Relaxed structures: F-43m InP(111)B on Pnma PbBr2(001)

8 cells of InP(111)B on 3 of PbBr2(001), with [10-1] along [100]; the film is strained by −1.5% and −3.8% in the plane and +1.7% along its normal. The learned potential PET-MAD placed the film on the substrate, for up to three pairs of terminations. DFT then relaxed up to 6 Å on each side of the interface, with the rest of the substrate held and the rest of the film rigid, and the same atoms of each slab alone.

The interface (48 Br, 56 In, 56 P and 24 Pb atoms), relaxed in r2SCAN+rVV10:
184
Lattice="0 8.0107 0 -14.1952 0 0 0 0 56" pbc="T T F"
Br -10.642 7.851 7.281
Br -5.91 7.851 7.281
Br -1.178 7.851 7.281
Br -13.014 2.741 7.926
Br -8.283 2.741 7.926
Br -3.551 2.741 7.926
Pb -13.008 6.066 8.217
Pb -8.276 6.066 8.217
Pb -3.544 6.066 8.217
Pb -10.652 1.814 9.53
Pb -5.92 1.814 9.53
Pb -1.188 1.814 9.53
Br -10.64 4.969 9.7
Br -5.909 4.969 9.7
Br -1.177 4.969 9.7
Br -13.012 7.788 10.483
Br -8.281 7.788 10.483
Br -3.549 7.788 10.483
Br -13.012 3.863 12.172
Br -8.28 3.863 12.172
Br -3.549 3.863 12.172
Pb -10.646 5.88 12.855
Pb -5.915 5.88 12.855
Pb -1.183 5.88 12.855
Br -10.646 1.139 12.976
Br -5.915 1.139 12.976
Br -1.183 1.139 12.976
Br -13.012 6.871 14.476
Br -8.28 6.871 14.476
Br -3.549 6.871 14.476
Pb -13.012 2.13 14.597
Pb -8.28 2.13 14.597
Pb -3.549 2.13 14.597
Br -10.646 4.148 15.28
Br -5.915 4.148 15.28
Br -1.183 4.148 15.28
Br -10.646 0.142 16.959
Br -5.915 0.142 16.959
Br -1.183 0.142 16.959
Pb -13.012 6.136 17.642
Pb -8.28 6.136 17.642
Pb -3.549 6.136 17.642
Br -13.012 2.866 17.764
Br -8.28 2.866 17.764
Br -3.549 2.866 17.764
Br -10.646 5.145 19.263
Br -5.915 5.145 19.263
Br -1.183 5.145 19.263
Pb -10.646 1.875 19.384
Pb -5.915 1.875 19.384
Pb -1.183 1.875 19.384
Br -3.587 7.826 20.087
Br -13.017 7.856 20.061
Br -8.244 7.884 20.063
Br -12.885 3.728 21.649
Br -8.39 3.684 21.708
Br -3.539 3.978 21.703
Pb -1.349 6.184 22.234
Pb -10.789 5.578 22.33
Pb -5.6 5.942 22.276
Br -1.288 1.152 22.525
Br -10.653 0.931 22.697
Br -5.823 1.109 22.707
Br -8.182 6.741 23.976
Br -13.139 6.878 24.125
Pb -8.375 2.088 24.151
Br -3.525 6.786 24.319
Br -1.082 4.039 24.377
Pb -12.882 1.987 24.498
Br -5.921 4.005 24.573
Pb -3.799 1.757 24.849
Br -10.704 4.023 24.821
In -0.186 5.697 26.349
In -7.3 5.807 26.326
P -12.224 1.797 27.5
P -5.011 1.75 27.536
P -1.409 7.744 27.525
P -8.467 3.865 27.649
P -8.503 7.777 27.661
P -12.218 5.781 27.816
P -5.125 5.849 27.772
P -1.413 3.892 27.873
In -9.87 1.81 28.438
In -2.695 1.793 28.543
In -6.144 3.732 28.722
In -9.775 5.812 28.671
In -2.703 5.89 28.697
In -13.322 7.871 28.729
In -13.258 3.711 28.829
In -6.212 7.883 28.787
P -9.791 1.821 31.086
P -2.684 1.808 31.138
P -6.234 3.805 31.248
P -9.805 5.821 31.218
P -2.713 5.835 31.234
P -13.331 3.807 31.321
P -13.344 7.836 31.254
P -6.239 7.84 31.29
In -7.449 1.818 32.139
In -0.351 1.818 32.139
In -10.998 3.821 32.139
In -3.9 3.821 32.139
In -7.449 5.823 32.139
In -0.351 5.823 32.139
In -10.998 7.826 32.139
In -3.9 7.826 32.139
P -7.43 1.818 34.68
P -0.332 1.818 34.68
P -10.979 3.821 34.68
P -3.881 3.821 34.68
P -7.43 5.824 34.68
P -0.332 5.824 34.68
P -10.979 7.826 34.68
P -3.881 7.826 34.68
In -12.181 1.818 35.596
In -5.083 1.818 35.596
In -8.632 3.821 35.596
In -1.534 3.821 35.596
In -12.181 5.823 35.596
In -5.083 5.823 35.596
In -8.632 7.826 35.596
In -1.534 7.826 35.596
P -12.161 1.818 38.137
P -5.064 1.818 38.137
P -8.613 3.821 38.137
P -1.515 3.821 38.137
P -12.161 5.824 38.137
P -5.064 5.824 38.137
P -8.613 7.826 38.137
P -1.515 7.826 38.137
In -9.815 1.818 39.053
In -2.717 1.818 39.053
In -13.364 3.821 39.053
In -6.266 3.821 39.053
In -9.815 5.823 39.053
In -2.717 5.823 39.053
In -13.364 7.826 39.053
In -6.266 7.826 39.053
P -9.796 1.818 41.594
P -2.698 1.818 41.594
P -13.344 3.821 41.594
P -6.247 3.821 41.594
P -9.796 5.824 41.594
P -2.698 5.824 41.594
P -13.344 7.826 41.594
P -6.247 7.826 41.594
In -7.449 1.818 42.51
In -0.351 1.818 42.51
In -10.998 3.821 42.51
In -3.9 3.821 42.51
In -7.449 5.823 42.51
In -0.351 5.823 42.51
In -10.998 7.826 42.51
In -3.9 7.826 42.51
P -0.366 1.817 45.035
P -10.995 3.832 45.036
P -3.898 3.808 45.036
P -7.464 5.822 45.035
P -10.996 7.813 45.036
P -3.898 7.837 45.036
P -7.454 1.816 45.071
P -0.357 5.821 45.071
In -12.205 1.818 45.891
In -5.107 5.823 45.891
In -5.09 1.817 45.999
In -8.667 3.838 45.994
In -1.571 3.8 45.996
In -12.187 5.822 45.999
In -8.668 7.806 45.996
In -1.57 7.843 45.994
P -12.212 1.817 48.489
P -5.114 5.822 48.489
P -1.736 0.127 48.575
P -4.793 1.812 48.583
P -1.744 3.505 48.576
P -8.833 4.132 48.575
P -11.89 5.818 48.583
P -8.841 7.51 48.576
In -9.685 1.818 48.715
In -6.411 3.668 48.713
In -13.517 3.968 48.713
In -2.588 5.823 48.715
In -13.509 7.674 48.713
In -6.419 7.973 48.713

The strained slab of F-43m InP(111)B alone (56 In and 56 P atoms), relaxed in r2SCAN+rVV10:
112
Lattice="0 8.0107 0 -14.1952 0 0 0 0 35.84" pbc="T T F"
In -3.821 3.814 6.819
In -10.918 7.82 6.829
P -8.551 3.815 7.863
P -1.453 7.82 7.863
P -4.945 1.909 8.148
P -1.591 3.814 8.133
P -4.945 5.72 8.147
P -8.689 7.82 8.135
P -12.041 1.714 8.15
P -12.041 5.915 8.15
In -13.324 3.814 8.727
In -6.221 7.819 8.729
In -2.568 1.653 9.116
In -9.663 1.972 9.118
In -6.378 3.814 9.104
In -9.663 5.657 9.118
In -2.568 5.976 9.115
In -13.479 7.82 9.106
P -13.324 3.815 11.412
P -6.227 7.82 11.413
P -9.771 1.815 11.63
P -2.674 1.81 11.628
P -6.226 3.815 11.623
P -9.771 5.815 11.63
P -2.674 5.82 11.628
P -13.323 7.82 11.624
In -7.43 1.812 12.487
In -0.333 1.812 12.487
In -10.979 3.815 12.487
In -3.881 3.815 12.487
In -7.43 5.818 12.487
In -0.333 5.818 12.487
In -10.979 7.82 12.487
In -3.881 7.82 12.487
P -7.411 1.812 15.028
P -0.313 1.812 15.028
P -10.96 3.815 15.028
P -3.862 3.815 15.028
P -7.411 5.818 15.028
P -0.313 5.818 15.028
P -10.96 7.82 15.028
P -3.862 7.82 15.028
In -12.162 1.812 15.944
In -5.064 1.812 15.944
In -8.613 3.815 15.944
In -1.516 3.815 15.944
In -12.162 5.818 15.944
In -5.064 5.818 15.944
In -8.613 7.82 15.944
In -1.516 7.82 15.944
P -12.143 1.812 18.485
P -5.045 1.812 18.485
P -8.594 3.815 18.485
P -1.496 3.815 18.485
P -12.143 5.818 18.485
P -5.045 5.818 18.485
P -8.594 7.82 18.485
P -1.496 7.82 18.485
In -9.796 1.812 19.401
In -2.699 1.812 19.401
In -13.345 3.815 19.401
In -6.247 3.815 19.401
In -9.796 5.818 19.401
In -2.699 5.818 19.401
In -13.345 7.82 19.401
In -6.247 7.82 19.401
P -9.777 1.812 21.942
P -2.679 1.812 21.942
P -13.325 3.815 21.942
P -6.228 3.815 21.942
P -9.777 5.818 21.942
P -2.679 5.818 21.942
P -13.325 7.82 21.942
P -6.228 7.82 21.942
In -7.43 1.812 22.858
In -0.333 1.812 22.858
In -10.979 3.815 22.858
In -3.881 3.815 22.858
In -7.43 5.818 22.858
In -0.333 5.818 22.858
In -10.979 7.82 22.858
In -3.881 7.82 22.858
P -7.436 1.81 25.419
P -0.347 1.812 25.383
P -10.976 3.826 25.384
P -3.879 3.802 25.384
P -7.445 5.817 25.383
P -0.338 5.815 25.419
P -10.977 7.808 25.384
P -3.879 7.831 25.384
In -12.186 1.812 26.239
In -5.089 5.817 26.239
In -5.071 1.811 26.347
In -8.649 3.832 26.342
In -1.552 3.795 26.344
In -12.168 5.817 26.347
In -8.65 7.8 26.344
In -1.551 7.838 26.342
P -12.193 1.811 28.837
P -5.095 5.816 28.837
P -1.717 0.121 28.922
P -4.774 1.807 28.931
P -1.725 3.499 28.924
P -8.815 4.126 28.922
P -11.871 5.812 28.931
P -8.822 7.504 28.924
In -9.667 1.812 29.063
In -6.392 3.663 29.061
In -13.498 3.962 29.061
In -2.569 5.817 29.063
In -13.49 7.668 29.061
In -6.4 7.968 29.061

The interface (48 Br, 56 In, 56 P and 24 Pb atoms), relaxed in r2SCAN+rVV10:
184
Lattice="0 8.0107 0 -14.1952 0 0 0 0 57.6" pbc="T T F"
Br -10.642 7.851 6.989
Br -5.91 7.851 6.989
Br -1.178 7.851 6.989
Br -13.014 2.741 7.633
Br -8.283 2.741 7.633
Br -3.551 2.741 7.633
Pb -13.008 6.066 7.925
Pb -8.276 6.066 7.925
Pb -3.544 6.066 7.925
Pb -10.652 1.814 9.237
Pb -5.92 1.814 9.237
Pb -1.188 1.814 9.237
Br -10.64 4.969 9.408
Br -5.909 4.969 9.408
Br -1.177 4.969 9.408
Br -13.012 7.788 10.191
Br -8.281 7.788 10.191
Br -3.549 7.788 10.191
Br -13.012 3.863 11.88
Br -8.28 3.863 11.88
Br -3.549 3.863 11.88
Pb -10.646 5.88 12.562
Pb -5.915 5.88 12.562
Pb -1.183 5.88 12.562
Br -10.646 1.139 12.684
Br -5.915 1.139 12.684
Br -1.183 1.139 12.684
Br -13.012 6.871 14.183
Br -8.28 6.871 14.183
Br -3.549 6.871 14.183
Pb -13.012 2.13 14.305
Pb -8.28 2.13 14.305
Pb -3.549 2.13 14.305
Br -10.646 4.148 14.987
Br -5.915 4.148 14.987
Br -1.183 4.148 14.987
Br -10.646 0.142 16.667
Br -5.915 0.142 16.667
Br -1.183 0.142 16.667
Pb -13.012 6.136 17.35
Pb -8.28 6.136 17.35
Pb -3.549 6.136 17.35
Br -13.012 2.866 17.471
Br -8.28 2.866 17.471
Br -3.549 2.866 17.471
Br -10.646 5.145 18.971
Br -5.915 5.145 18.971
Br -1.183 5.145 18.971
Pb -10.646 1.875 19.092
Pb -5.915 1.875 19.092
Pb -1.183 1.875 19.092
Br -13.014 7.874 19.7
Br -8.204 7.859 19.769
Br -3.616 7.858 19.769
Br -13.002 3.51 21.382
Br -8.372 3.639 21.469
Br -3.407 3.627 21.491
Pb -5.901 6.376 21.889
Pb -10.643 5.432 22.197
Pb -1.121 5.42 22.203
Br -10.68 0.69 22.251
Br -1.132 0.686 22.263
Br -5.889 1.226 22.312
Br -8.095 6.631 23.778
Br -3.721 6.627 23.784
Br -12.973 6.412 23.886
Pb -13.003 1.401 23.971
Pb -8.557 1.751 23.966
Pb -3.217 1.768 23.962
Br -10.856 3.61 24.584
Br -0.946 3.662 24.585
Br -5.909 3.635 25.154
P -9.319 5.936 26.876
P -2.562 5.974 26.867
P -12.959 0.079 26.962
P -9.096 1.56 26.958
P -2.597 1.749 26.972
P -5.905 3.772 27.435
In -9.738 3.755 27.988
In -3.39 3.912 27.999
In -7.092 6.059 28.035
In -0.379 6.377 27.978
In -10.616 7.792 28.016
In -6.802 1.339 28.069
In -0.377 1.589 28.131
In -3.878 7.821 28.054
P -10.611 3.811 30.434
P -14.129 5.846 30.464
P -7.033 1.824 30.581
P -14.184 1.919 30.598
P -3.535 3.848 30.553
P -7.047 5.838 30.583
P -10.593 7.847 30.565
P -3.528 7.85 30.589
In -11.778 5.831 31.436
In -11.791 1.832 31.454
In -4.701 1.842 31.501
In -8.291 3.826 31.461
In -1.22 3.921 31.48
In -4.709 5.848 31.494
In -8.252 7.845 31.49
In -1.157 7.845 31.461
P -11.828 1.843 34.014
P -4.73 1.843 34.014
P -8.279 3.846 34.014
P -1.181 3.846 34.014
P -11.828 5.849 34.014
P -4.73 5.849 34.014
P -8.279 7.851 34.014
P -1.181 7.851 34.014
In -9.481 1.843 34.93
In -2.384 1.843 34.93
In -13.03 3.846 34.93
In -5.932 3.846 34.93
In -9.481 5.849 34.93
In -2.384 5.849 34.93
In -13.03 7.851 34.93
In -5.932 7.851 34.93
P -9.462 1.843 37.472
P -2.364 1.843 37.472
P -13.01 3.846 37.472
P -5.913 3.846 37.472
P -9.462 5.849 37.472
P -2.364 5.849 37.472
P -13.01 7.851 37.472
P -5.913 7.851 37.472
In -7.115 1.843 38.387
In -0.018 1.843 38.387
In -10.664 3.846 38.387
In -3.566 3.846 38.387
In -7.115 5.849 38.387
In -0.018 5.849 38.387
In -10.664 7.851 38.387
In -3.566 7.851 38.387
P -14.193 1.843 40.929
P -7.096 1.843 40.929
P -10.645 3.846 40.929
P -3.547 3.846 40.929
P -14.193 5.849 40.929
P -7.096 5.849 40.929
P -10.645 7.851 40.929
P -3.547 7.851 40.929
In -11.847 1.843 41.844
In -4.749 1.843 41.844
In -8.298 3.846 41.844
In -1.201 3.846 41.844
In -11.847 5.849 41.844
In -4.749 5.849 41.844
In -8.298 7.851 41.844
In -1.201 7.851 41.844
P -11.828 1.843 44.386
P -4.73 1.843 44.386
P -8.279 3.846 44.386
P -1.181 3.846 44.386
P -11.828 5.849 44.386
P -4.73 5.849 44.386
P -8.279 7.851 44.386
P -1.181 7.851 44.386
In -2.39 1.844 45.212
In -13.032 3.847 45.232
In -5.934 3.845 45.224
In -9.487 5.849 45.212
In -13.031 7.851 45.224
In -5.934 7.853 45.232
In -9.48 1.844 45.531
In -2.383 5.849 45.531
P -2.485 1.847 47.718
P -5.914 3.806 47.736
P -13.02 3.871 47.745
P -9.582 5.853 47.718
P -13.011 7.811 47.736
P -5.922 7.876 47.745
In -0.092 1.831 48.064
In -7.189 5.836 48.064
P -9.481 1.847 48.365
P -2.384 5.853 48.365
In -3.702 0.021 48.995
In -6.904 1.843 49.002
In -3.706 3.672 49.01
In -10.8 4.027 48.995
In -14.001 5.848 49.002
In -10.803 7.677 49.01
P -4.762 1.84 50.624
P -11.86 5.845 50.624

The strained slab of F-43m InP(111)B alone (56 In and 56 P atoms), relaxed in r2SCAN+rVV10:
112
Lattice="0 8.0107 0 -14.1952 0 0 0 0 38.4" pbc="T T F"
P -9.421 1.756 7.334
P -2.327 1.926 7.337
P -2.324 5.761 7.334
P -9.425 5.931 7.337
P -5.767 3.848 7.353
P -12.865 7.853 7.353
In -0.163 1.486 8.484
In -7.258 2.202 8.483
In -10.129 3.842 8.482
In -3.499 3.845 8.501
In -7.26 5.491 8.484
In -0.161 6.207 8.483
In -3.032 7.848 8.482
In -10.597 7.851 8.501
P -7.027 1.806 10.997
P -14.125 1.88 10.997
P -10.628 3.844 10.989
P -3.498 3.845 11.041
P -14.124 5.811 10.997
P -7.028 5.885 10.997
P -3.531 7.849 10.989
P -10.596 7.85 11.041
In -11.789 1.828 11.927
In -4.691 1.856 11.926
In -8.246 3.845 11.903
In -1.174 3.846 11.93
In -4.692 5.833 11.927
In -11.788 5.862 11.926
In -8.272 7.852 11.93
In -1.149 7.851 11.903
P -11.805 1.844 14.465
P -4.708 1.844 14.465
P -8.257 3.847 14.465
P -1.159 3.847 14.465
P -11.805 5.849 14.465
P -4.708 5.849 14.465
P -8.257 7.852 14.465
P -1.159 7.852 14.465
In -9.459 1.844 15.381
In -2.361 1.844 15.381
In -13.008 3.847 15.381
In -5.91 3.847 15.381
In -9.459 5.849 15.381
In -2.361 5.849 15.381
In -13.008 7.852 15.381
In -5.91 7.852 15.381
P -9.44 1.844 17.922
P -2.342 1.844 17.922
P -12.988 3.847 17.922
P -5.891 3.847 17.922
P -9.44 5.849 17.922
P -2.342 5.849 17.922
P -12.988 7.852 17.922
P -5.891 7.852 17.922
In -14.191 1.844 18.838
In -7.093 1.844 18.838
In -10.642 3.847 18.838
In -3.544 3.847 18.838
In -14.191 5.849 18.838
In -7.093 5.849 18.838
In -10.642 7.852 18.838
In -3.544 7.852 18.838
P -14.171 1.844 21.38
P -7.074 1.844 21.38
P -10.623 3.847 21.38
P -3.525 3.847 21.38
P -14.171 5.849 21.38
P -7.074 5.849 21.38
P -10.623 7.852 21.38
P -3.525 7.852 21.38
In -11.825 1.844 22.295
In -4.727 1.844 22.295
In -8.276 3.847 22.295
In -1.179 3.847 22.295
In -11.825 5.849 22.295
In -4.727 5.849 22.295
In -8.276 7.852 22.295
In -1.179 7.852 22.295
P -11.805 1.844 24.837
P -4.708 1.844 24.837
P -8.257 3.847 24.837
P -1.159 3.847 24.837
P -11.805 5.849 24.837
P -4.708 5.849 24.837
P -8.257 7.852 24.837
P -1.159 7.852 24.837
In -2.368 1.845 25.663
In -13.009 3.848 25.683
In -5.912 3.846 25.675
In -9.465 5.85 25.663
In -13.009 7.851 25.675
In -5.912 7.853 25.683
In -9.458 1.845 25.982
In -2.361 5.85 25.982
P -2.462 1.848 28.169
P -5.892 3.807 28.187
P -12.998 3.871 28.196
P -9.56 5.853 28.169
P -12.989 7.812 28.187
P -5.9 7.877 28.196
In -0.069 1.832 28.515
In -7.167 5.837 28.515
P -9.459 1.848 28.816
P -2.362 5.853 28.816
In -3.68 0.022 29.446
In -10.777 4.027 29.446
In -6.882 1.844 29.453
In -3.683 3.673 29.461
In -13.979 5.849 29.453
In -10.781 7.678 29.461
P -4.74 1.841 31.075
P -11.837 5.846 31.075
